Relaxed structures from a DFT study of an adlayer of NH3 on Si-terminated MnP-type RhSi(011) (axes b < a < c)

They can include metastable forms and reference structures, such as a clean host or a free molecule. Learned potentials proposed many of the starting structures, and made any amorphous part.

A slab (H27N9Rh48Si48), relaxed in rev-vdW-DF2 with the first 48 atoms held:
132
Lattice="13.2151 0 0 -5.5688 11.9845 0 0 0 22.5" pbc="T T F"
Si 12.645 1.027 6
Si 5.431 1.414 6
Si 7.949 4.023 6
Si 0.735 4.41 6
Si 3.253 7.019 6
Si 9.255 7.406 6
Si -1.443 10.016 6
Si 4.559 10.403 6
Rh 10.353 0.718 6.726
Rh 1.421 2.201 6.726
Rh 5.657 3.714 6.726
Rh 9.94 5.197 6.726
Rh 0.961 6.71 6.726
Rh 5.244 8.194 6.726
Rh -3.735 9.707 6.726
Rh 0.548 11.19 6.726
Rh 3.475 0.243 6.992
Rh 7.711 1.756 6.992
Rh -1.221 3.239 6.992
Rh 3.015 4.752 6.992
Rh 7.298 6.235 6.992
Rh -1.681 7.748 6.992
Rh 2.602 9.231 6.992
Rh 6.838 10.744 6.992
Si 3.701 2.543 7.718
Si 9.702 2.93 7.718
Si -0.995 5.539 7.718
Si 5.006 5.926 7.718
Si 7.524 8.535 7.718
Si 0.31 8.922 7.718
Si 2.828 11.531 7.718
Si -4.386 11.918 7.718
Si 0.161 2.173 8.795
Si 6.162 2.559 8.795
Si 8.68 5.169 8.795
Si 1.466 5.556 8.795
Si 3.984 8.165 8.795
Si -3.23 8.552 8.795
Si -0.712 11.161 8.795
Si 5.289 11.548 8.795
Rh 6.848 0.35 9.521
Rh 11.084 1.863 9.521
Rh 2.152 3.346 9.521
Rh 6.388 4.859 9.521
Rh -2.544 6.343 9.521
Rh 1.692 7.856 9.521
Rh 5.975 9.339 9.521
Rh -3.004 10.852 9.521
Rh 4.234 1.402 9.721
Rh 8.451 2.931 9.729
Rh 3.746 5.925 9.732
Rh 8.052 7.394 9.723
Rh -0.95 8.924 9.723
Rh 3.36 10.397 9.729
Rh 7.567 11.921 9.722
Rh -0.471 4.386 9.788
Si 9.114 0.716 10.488
Si 1.95 1.079 10.455
Si 4.407 3.721 10.476
Si 10.471 4.051 10.522
Si -0.29 6.726 10.478
Si 5.766 7.072 10.479
Si 8.234 9.709 10.479
Si 1.072 10.067 10.476
Si 5.633 0.419 11.685
Si 11.67 0.814 11.666
Si 0.936 3.442 11.701
Si 6.973 3.815 11.67
Si 9.45 6.443 11.662
Si 2.284 6.797 11.683
Si 4.768 9.439 11.686
Si -2.428 9.787 11.674
Rh 3.327 0.155 12.232
Rh 7.672 1.601 12.24
Rh 2.998 4.581 12.295
Rh 7.148 6.169 12.268
Rh -1.688 7.6 12.273
Rh 2.461 9.166 12.256
Rh 6.832 10.587 12.264
Rh 0.713 1.118 12.448
Rh 4.988 2.602 12.451
Rh -1.353 3.158 12.463
Rh 9.216 4.141 12.485
Rh 0.291 5.622 12.467
Rh 4.518 7.121 12.471
Rh 8.803 8.6 12.474
Rh -0.179 10.112 12.472
Rh 4.114 11.614 12.521
Si 9.837 1.936 13.068
Si 2.712 2.299 13.091
Si 5.237 4.925 13.12
Si -2.021 5.396 13.109
Si 0.552 7.934 13.123
Si 6.513 8.33 13.122
Si -4.153 10.912 13.126
Si 1.812 11.309 13.134
H -0.331 1.831 14.725
N -0.784 2.758 14.738
H 2.046 6.856 14.747
H 4.882 9.191 14.742
H -2.487 10.059 14.709
H 6.65 3.804 14.827
H 9.766 6.391 14.814
H 6.509 0.676 14.959
H -0.107 3.478 15.017
N 6.035 4.622 14.983
N -2.654 5.753 15.001
N 1.317 7.557 14.976
N 5.846 8.888 14.973
N -3.384 10.508 14.974
N 1.376 11.728 15.025
N 2.64 2.643 15.119
H 2.547 3.67 15.177
H 6.635 5.435 15.184
H 4.402 11.88 15.233
H 6.377 9.709 15.295
H 11.637 2.742 15.391
H 1.782 8.392 15.358
H 0.683 11.066 15.393
H 3.555 2.365 15.499
H 10.2 4.91 15.472
H -3.941 9.834 15.517
H -3.178 11.345 15.535
H -1.972 6.242 15.597
H 2.233 11.775 15.63
H 1.886 2.185 15.652
H 0.669 7.149 15.665
H 5.805 8.159 15.699
H 5.396 4.43 15.767
N 4.055 11.938 16.21
H 9.819 0.916 16.508
H 4.641 11.326 16.785

A slab (H27N9Rh48Si48), relaxed in rev-vdW-DF2 with the first 48 atoms held:
132
Lattice="13.2151 0 0 -5.5688 11.9845 0 0 0 22.5" pbc="T T F"
Si 12.645 1.027 6
Si 5.431 1.414 6
Si 7.949 4.023 6
Si 0.735 4.41 6
Si 3.253 7.019 6
Si 9.255 7.406 6
Si -1.443 10.016 6
Si 4.559 10.403 6
Rh 10.353 0.718 6.726
Rh 1.421 2.201 6.726
Rh 5.657 3.714 6.726
Rh 9.94 5.197 6.726
Rh 0.961 6.71 6.726
Rh 5.244 8.194 6.726
Rh -3.735 9.707 6.726
Rh 0.548 11.19 6.726
Rh 3.475 0.243 6.992
Rh 7.711 1.756 6.992
Rh -1.221 3.239 6.992
Rh 3.015 4.752 6.992
Rh 7.298 6.235 6.992
Rh -1.681 7.748 6.992
Rh 2.602 9.231 6.992
Rh 6.838 10.744 6.992
Si 3.701 2.543 7.718
Si 9.702 2.93 7.718
Si -0.995 5.539 7.718
Si 5.006 5.926 7.718
Si 7.524 8.535 7.718
Si 0.31 8.922 7.718
Si 2.828 11.531 7.718
Si -4.386 11.918 7.718
Si 0.161 2.173 8.795
Si 6.162 2.559 8.795
Si 8.68 5.169 8.795
Si 1.466 5.556 8.795
Si 3.984 8.165 8.795
Si -3.23 8.552 8.795
Si -0.712 11.161 8.795
Si 5.289 11.548 8.795
Rh 6.848 0.35 9.521
Rh 11.084 1.863 9.521
Rh 2.152 3.346 9.521
Rh 6.388 4.859 9.521
Rh -2.544 6.343 9.521
Rh 1.692 7.856 9.521
Rh 5.975 9.339 9.521
Rh -3.004 10.852 9.521
Rh 4.229 1.402 9.721
Rh 8.454 2.923 9.735
Rh 3.745 5.925 9.735
Rh 8.049 7.393 9.717
Rh -0.952 8.923 9.73
Rh 3.355 10.388 9.726
Rh 7.568 11.919 9.728
Rh -0.474 4.387 9.782
Si 9.125 0.687 10.521
Si 1.948 1.08 10.459
Si 4.409 3.723 10.477
Si 10.453 4.061 10.523
Si -0.283 6.727 10.467
Si 5.748 7.082 10.476
Si 8.232 9.713 10.46
Si 1.071 10.064 10.466
Si 9.44 6.447 11.643
Si 5.623 0.431 11.662
Si 11.667 0.789 11.651
Si 0.946 3.443 11.682
Si 6.982 3.813 11.667
Si 2.288 6.798 11.694
Si 4.753 9.45 11.684
Si -2.42 9.799 11.675
Rh 3.331 0.166 12.247
Rh 7.668 1.608 12.244
Rh 7.143 6.17 12.218
Rh 2.446 9.167 12.25
Rh 3.008 4.588 12.299
Rh -1.7 7.591 12.279
Rh 6.831 10.567 12.28
Rh 0.708 1.121 12.448
Rh -1.36 3.14 12.402
Rh 0.29 5.618 12.445
Rh 8.82 8.606 12.436
Rh 4.991 2.605 12.453
Rh 9.233 4.18 12.547
Rh 4.522 7.146 12.505
Rh -0.186 10.114 12.466
Rh 4.112 11.629 12.616
Si 9.826 1.968 13.028
Si 2.711 2.309 13.097
Si 5.243 4.932 13.122
Si -2.015 5.4 13.081
Si 0.549 7.939 13.122
Si 6.541 8.315 13.098
Si -4.157 10.918 13.116
Si 1.787 11.321 13.094
N -0.849 2.813 14.684
H -2.412 10.383 14.741
H 5.631 10.9 14.697
H 5.953 0.345 14.823
H -0.481 1.862 14.816
H 7.069 4.69 14.797
N 4.612 10.926 14.849
H -0.135 3.514 14.907
H 4.236 9.972 14.896
N 6.065 4.5 14.976
H 1.492 6.724 15.029
N 0.968 7.612 15.026
N -3.404 10.576 14.978
N 1.303 11.88 14.983
N 2.593 2.685 15.12
H 5.958 3.488 15.14
H -2.059 7.642 15.101
H 2.561 3.717 15.153
N 6.485 8.175 15.164
H 7.533 0.616 15.304
H 11.54 2.966 15.275
H 7.244 7.516 15.387
H 5.579 7.757 15.421
H 1.582 8.354 15.38
H -3.816 9.756 15.443
H 1.786 2.287 15.621
H 3.466 2.36 15.558
H 0.092 7.525 15.6
H -3.44 11.397 15.597
H 6.62 9.056 15.678
H 1.194 11.133 15.684
H 4.383 11.461 15.693
H 5.74 5.036 15.792
N -1.765 7.448 16.077
H -2.104 6.5 16.271
H -2.272 8.082 16.701
